Relaxed surfaces of YCsZn2Te4 (P-3m1)

Miller indices refer to the conventional cell with roughly a = 4.3 Å, c = 16.0 Å. A slab's termination, or an adsorbate's site, needn't be the most stable one. Unless it was free, the lattice is the bulk crystal's, which may come from another functional.

A (01-12) slab (4 Cs, 16 Te, 4 Y and 8 Zn atoms), relaxed in r2SCAN+rVV10:
32
Lattice="4.3294 0 0 0 17.598 0 0 0 27.9585" pbc="T T F"
Te 2.165 15.39 8.114
Cs 2.165 8.884 8.227
Te 0 11.762 8.801
Te 0 5.693 8.884
Zn 2.165 4.284 9.032
Te 2.165 1.755 9.122
Y 0 17.124 9.091
Zn 2.165 13.084 9.494
Zn 0 6.078 11.565
Te 0 17.043 12.052
Te 2.165 7.428 12.161
Cs 0 10.458 12.231
Te 2.165 13.455 12.232
Y 2.165 1.551 12.268
Te 0 3.664 12.639
Zn 0 14.616 13.144
Zn 2.165 7.775 14.814
Te 2.165 1.129 15.319
Y 0 3.242 15.691
Te 0 8.936 15.726
Cs 2.165 11.933 15.728
Te 0 14.962 15.798
Te 2.165 5.348 15.906
Zn 2.165 16.313 16.393
Zn 0 9.307 18.465
Te 0 3.038 18.837
Zn 0 0.509 18.926
Y 2.165 5.267 18.867
Te 2.165 16.698 19.075
Te 2.165 10.629 19.157
Cs 0 13.507 19.732
Te 0 7.001 19.845

A (0001) slab (2 Cs, 8 Te, 2 Y and 4 Zn atoms), relaxed in r2SCAN+rVV10:
16
Lattice="4.3294 0 0 0 7.4987 0 0 0 32.3005" pbc="T T F"
Cs 0 7.326 8.451
Te 0 2.533 10.758
Te 2.165 6.214 10.985
Zn 2.165 1.306 11.745
Zn 0 4.932 11.845
Te 2.165 1.28 14.378
Te 0 4.971 14.447
Y 0 0.019 16.108
Y 2.165 3.73 16.193
Te 0 2.469 17.923
Te 2.165 6.277 17.853
Zn 2.165 6.316 20.456
Zn 0 2.444 20.556
Te 0 5.034 21.315
Te 2.165 1.217 21.542
Cs 2.165 3.922 23.85

A (01-13) slab (8 Cs, 32 Te, 8 Y and 16 Zn atoms), relaxed in r2SCAN+rVV10:
64
Lattice="4.3294 0 0 0 38.9861 0 0 0 28.7075" pbc="T T F"
Te 0 12.947 7.917
Te 0 17.127 8.14
Y 2.165 14.926 8.423
Cs 2.165 26.124 8.937
Te 0 29.251 8.963
Cs 0 6.524 9.054
Te 2.165 9.412 9.169
Zn 0 10.875 9.532
Zn 2.165 30.175 10.034
Te 0 23.241 10.152
Te 2.165 3.44 10.301
Zn 2.165 21.845 10.507
Zn 0 2.113 10.684
Te 0 34.531 10.822
Y 0 17.265 11.061
Te 0 38.593 11.206
Te 2.165 19.478 11.299
Te 2.165 15.237 11.432
Y 2.165 36.459 11.553
Te 0 11.696 12.23
Te 2.165 31.234 12.382
Cs 0 28.203 12.692
Zn 0 32.775 12.737
Cs 2.165 8.737 12.764
Zn 0 23.881 12.767
Zn 2.165 4.285 12.905
Zn 2.165 13.002 12.886
Te 0 5.698 13.235
Te 2.165 25.266 13.308
Te 0 21.713 14.235
Te 0 17.429 14.327
Y 2.165 19.493 14.338
Y 0 0 14.369
Te 2.165 2.064 14.38
Te 2.165 36.766 14.473
Te 0 33.213 15.4
Te 2.165 13.795 15.472
Zn 0 6.491 15.821
Zn 0 15.208 15.802
Cs 0 10.757 15.943
Zn 2.165 34.598 15.941
Zn 2.165 25.704 15.971
Cs 2.165 30.277 16.016
Te 0 27.246 16.326
Te 2.165 7.797 16.478
Y 0 22.021 17.154
Te 0 4.256 17.276
Te 0 0.015 17.409
Te 2.165 19.886 17.502
Y 2.165 2.228 17.646
Te 2.165 23.948 17.886
Zn 2.165 17.38 18.023
Zn 0 36.634 18.2
Te 0 16.053 18.406
Te 2.165 35.238 18.556
Zn 0 28.304 18.674
Zn 2.165 8.618 19.176
Te 0 10.081 19.538
Cs 2.165 12.969 19.654
Te 2.165 29.228 19.744
Cs 0 32.355 19.771
Y 0 4.567 20.285
Te 2.165 2.366 20.567
Te 2.165 6.546 20.79

A (11-20) slab (5 Cs, 20 Te, 5 Y and 10 Zn atoms), relaxed in r2SCAN+rVV10:
40
Lattice="7.4987 0 0 0 15.9205 0 0 0 25.0387" pbc="T T F"
Cs 0 7.96 7.514
Te 2.446 1.575 7.833
Te 5.052 14.346 7.833
Te 4.994 5.109 8.03
Te 2.504 10.812 8.03
Y 0 0 8.441
Zn 2.83 3.943 8.747
Zn 4.669 11.977 8.747
Cs 3.749 7.96 10.13
Y 3.749 0 10.18
Zn 6.126 4.462 10.269
Te 1.179 5.222 10.307
Te 6.319 10.698 10.307
Zn 1.373 11.459 10.269
Te 6.223 1.767 10.377
Te 1.275 14.154 10.377
Y 0 0 12.519
Te 2.557 1.688 12.519
Zn 2.418 4.338 12.519
Te 4.93 5.232 12.519
Cs 0 7.96 12.519
Te 2.569 10.689 12.519
Zn 5.081 11.583 12.519
Te 4.942 14.233 12.519
Te 6.223 1.767 14.662
Te 1.179 5.222 14.731
Te 6.319 10.698 14.731
Te 1.275 14.154 14.662
Zn 6.126 4.462 14.77
Zn 1.373 11.459 14.77
Y 3.749 0 14.859
Cs 3.749 7.96 14.909
Zn 2.83 3.943 16.292
Zn 4.669 11.977 16.292
Y 0 0 16.597
Te 4.994 5.109 17.009
Te 2.504 10.812 17.009
Te 2.446 1.575 17.206
Te 5.052 14.346 17.206
Cs 0 7.96 17.525

A (01-13) slab (8 Cs, 32 Te, 8 Y and 16 Zn atoms), relaxed in r2SCAN+rVV10 with the first 22 atoms held:
64
Lattice="8.6587 0 0 -2.1647 19.493 0 0 0 28.6287" pbc="T T F"
Te 0 17.383 12.744
Te 4.329 17.383 12.744
Y 0 0 12.783
Y 4.329 0 12.783
Te 2.165 2.11 12.823
Te 6.494 2.11 12.823
Te 2.165 13.802 13.744
Te 6.494 13.802 13.744
Zn 0 15.26 14.243
Zn 4.329 15.26 14.243
Cs 0 10.828 14.314
Cs 4.329 10.828 14.314
Zn 0 6.396 14.385
Zn 4.329 6.396 14.385
Te 2.165 7.855 14.885
Te 6.494 7.855 14.885
Te 0 0.053 15.806
Te 4.329 0.053 15.806
Y 2.165 2.163 15.845
Y 6.494 2.163 15.845
Te 0 4.274 15.885
Te 4.329 4.274 15.885
Cs -0.001 6.393 7.954
Te 2.181 3.558 8.748
Te 6.478 3.558 8.748
Zn -0.001 2.204 9.098
Zn 4.328 2.175 9.085
Te 2.161 15.079 9.332
Te 6.497 15.068 9.321
Te 2.167 19.203 9.609
Te 6.492 19.218 9.612
Y -0.007 16.995 9.826
Y 4.336 16.987 9.825
Te 0.001 11.601 10.599
Te 4.33 11.645 10.597
Cs 2.221 8.755 11.136
Cs 6.441 8.757 11.138
Zn 2.159 13.021 11.107
Zn 6.501 13.018 11.108
Zn 2.174 4.321 11.337
Zn 6.483 4.32 11.337
Te -0.001 5.735 11.77
Te 4.329 5.718 11.795
Te 0 15.938 16.833
Te 4.33 15.922 16.859
Zn 2.155 17.336 17.292
Zn 6.505 17.337 17.292
Zn 2.17 8.635 17.521
Zn 6.487 8.638 17.52
Cs 2.108 12.901 17.492
Cs 6.548 12.9 17.491
Te 0 10.012 18.031
Te 4.328 10.056 18.03
Y -0.007 4.669 18.804
Y 4.337 4.661 18.803
Te 6.496 2.439 19.016
Te 2.162 2.453 19.02
Te 2.169 6.578 19.297
Te 6.491 6.589 19.307
Zn 0.001 19.481 19.544
Zn 4.331 19.453 19.531
Te 2.149 18.099 19.881
Te 6.51 18.098 19.881
Cs 4.33 15.264 20.675

A (01-12) slab (6 Cs, 24 Te, 6 Y and 12 Zn atoms), relaxed in r2SCAN+rVV10 with the first 16 atoms held:
48
Lattice="4.3294 0 0 0 17.598 0 0 0 34.7423" pbc="T T F"
Zn 2.165 7.617 14.974
Te 2.165 1.124 15.269
Te 0 15.022 15.631
Y 0 3.195 15.675
Te 0 8.967 15.72
Cs 2.165 11.994 15.675
Te 2.165 5.266 16.081
Zn 2.165 16.371 16.377
Zn 0 9.215 18.366
Te 0 2.722 18.661
Te 2.165 16.619 19.023
Y 2.165 4.793 19.067
Te 2.165 10.564 19.112
Cs 0 13.592 19.067
Te 0 6.864 19.473
Zn 0 0.371 19.768
Cs 2.165 8.898 8.124
Te 2.165 15.423 8.062
Te 0 11.771 8.718
Te 0 5.77 8.943
Y 0 17.189 8.993
Te 2.165 1.816 9.063
Zn 2.165 4.347 9.054
Zn 2.165 13.101 9.407
Zn 0 6.094 11.635
Te 0 17.054 11.943
Cs 0 10.431 12.139
Y 2.165 1.556 12.235
Te 2.165 13.427 12.153
Te 2.165 7.409 12.301
Te 0 3.656 12.615
Zn 0 14.631 13.009
Zn 2.165 10.955 21.734
Te 2.165 4.332 22.127
Te 0 0.579 22.442
Y 0 6.432 22.508
Te 0 12.16 22.589
Cs 2.165 15.155 22.603
Te 2.165 8.532 22.799
Zn 2.165 1.895 23.108
Zn 0 12.485 25.335
Zn 0 3.641 25.688
Te 0 6.172 25.68
Y 2.165 8.397 25.749
Te 2.165 2.218 25.799
Te 2.165 13.815 26.024
Cs 0 16.688 26.618
Te 0 10.163 26.681
